Relaxed structures: In0.1875Al0.125Ga0.6875As/In0.25Al0.25Ga0.5As0.9375Sb0.0625 on GaAs(001)

Each layer is strained to the substrate's lattice, and an alloy is one quasirandom cell.

Bulk In0.25Al0.25Ga0.5As0.9375Sb0.0625, strained in its (001) plane (4 Al, 15 As, 8 Ga, 4 In and 1 Sb atoms), relaxed in r2SCAN+rVV10:
32
Lattice="7.9917 0 0 0 7.9917 0 0 0 11.8492" pbc="T T T"
In 0.017 0.022 0.767
Al 3.981 0.018 0.785
Ga 3.994 3.985 0.794
In 7.989 3.971 0.794
As 2.091 0.013 2.333
As 2.1 3.982 2.309
As 5.887 3.982 2.289
As 5.904 7.988 2.309
Ga 2.052 2.012 3.735
Al 5.956 2.015 3.71
Ga 2.047 5.977 3.728
Ga 5.951 5.956 3.703
As 0.005 2.112 5.056
As 7.984 5.887 5.072
As 4.007 2.013 5.186
As 4.014 5.978 5.199
Ga 4.047 0.009 6.564
In 7.927 0.012 6.556
Ga 0.019 3.988 6.629
Ga 3.987 3.986 6.638
As 5.988 3.909 8.026
As 5.884 0.103 8.116
As 2.017 3.988 8.115
Sb 2.09 7.986 8.213
Al 5.932 2.03 9.59
In 5.935 5.978 9.592
Al 2.041 2.117 9.694
Ga 2.055 5.878 9.679
As 7.958 2.016 10.948
As 0.074 5.974 11.043
As 4.011 2.026 11.164
As 3.923 5.974 11.249

A superlattice of the two layers (8 Al, 47 As, 29 Ga, 11 In and 1 Sb atoms), relaxed in r2SCAN:
96
Lattice="7.9917 0 0 0 7.9917 0 0 0 35.2119" pbc="T T T"
Ga 3.997 4.001 0.75
Ga 7.991 4.001 0.659
In 0.001 7.99 0.708
In 3.992 7.988 0.776
As 1.963 4 2.14
As 6.028 4 2.143
As 1.975 7.991 2.366
As 6.013 7.99 2.364
Ga 1.968 2.057 3.656
Ga 6.023 2.055 3.656
Ga 1.967 5.937 3.66
Ga 6.023 5.938 3.66
As 3.995 2.104 5.017
As 3.995 5.89 5.019
As 0 2.01 5.121
As 7.99 5.981 5.122
In 3.994 0 6.54
Ga 0.001 3.997 6.534
Ga 3.996 3.997 6.526
Al 0 7.99 6.553
As 1.997 3.987 7.939
As 5.996 3.995 7.937
As 6.089 0 8.077
As 1.9 7.989 8.08
Al 1.976 2.043 9.42
Ga 6.015 2.05 9.421
Ga 1.978 5.935 9.416
Ga 6.015 5.94 9.418
As 3.994 2.094 10.79
As 3.997 5.9 10.793
As 0.003 2.11 10.858
As 0 5.884 10.859
In 3.999 0.003 12.309
Ga 3.998 3.996 12.314
In 7.99 0.002 12.371
Ga 7.99 3.996 12.398
As 2.035 3.994 13.794
As 5.958 3.996 13.795
As 2.03 0.001 13.959
As 5.963 0.002 13.966
Ga 2.044 2.033 15.287
Ga 5.949 2.038 15.29
Ga 2.044 5.957 15.282
Ga 5.948 5.955 15.285
As 0.003 2.023 16.605
As 0.001 5.967 16.596
As 3.995 2.004 16.791
As 3.995 5.986 16.782
In 0.011 3.999 18.249
Ga 3.991 4 18.207
Al 4.003 7.985 18.235
In 7.99 7.986 18.209
As 2.115 4.004 19.748
As 5.883 3.984 19.72
As 2.09 7.98 19.758
As 5.906 7.982 19.773
Ga 2.056 2.008 21.147
Al 5.956 2.021 21.149
Ga 5.949 5.946 21.153
Ga 2.052 5.98 21.183
As 0.012 2.113 22.483
As 7.985 5.886 22.519
As 4.003 2.013 22.617
As 4.016 5.975 22.65
Ga 4.047 0.012 24.002
In 7.932 0.017 23.993
Ga 0.024 3.983 24.067
Ga 3.985 3.98 24.081
As 5.885 0.108 25.549
As 5.99 3.907 25.466
As 2.017 3.987 25.56
Sb 2.094 7.988 25.655
Al 5.931 2.028 27.026
In 5.935 5.982 27.026
Al 2.043 2.117 27.136
Ga 2.056 5.879 27.123
As 7.956 2.008 28.379
As 0.072 5.985 28.48
As 4.014 2.03 28.604
As 3.927 5.974 28.693
In 0.02 0.028 30.064
Al 3.978 0.023 30.071
Ga 4 3.984 30.091
In 7.975 3.97 30.059
As 2.097 0.023 31.63
As 5.897 0.004 31.595
As 2.079 3.974 31.574
As 5.901 3.985 31.588
Ga 2.041 2.03 33.033
Al 5.959 2.012 33.006
Ga 2.034 5.962 32.988
Ga 5.956 5.971 32.994
As 7.988 2.078 34.371
As 0.001 5.918 34.357
As 3.993 5.912 34.448
As 4.01 2.082 34.467
